Relaxed crystal structures

Cu2ZnSiSe2S2 (C2), relaxed in r2SCAN:
{"group": "I2", "cell": {"a": 5.398, "b": 10.65, "c": 5.418, "beta": 90.68}, "sites": [["Cu", "2a", 0, 0, 0], ["Cu", "2b", 0, 0.2783, 0.5], ["Zn", "2a", 0, 0.5091, 0], ["Si", "2b", 0, 0.7692, 0.5], ["Se", "4c", 0.2491, 0.6456, 0.2628], ["S", "4c", 0.2675, 0.3856, 0.7641]]}
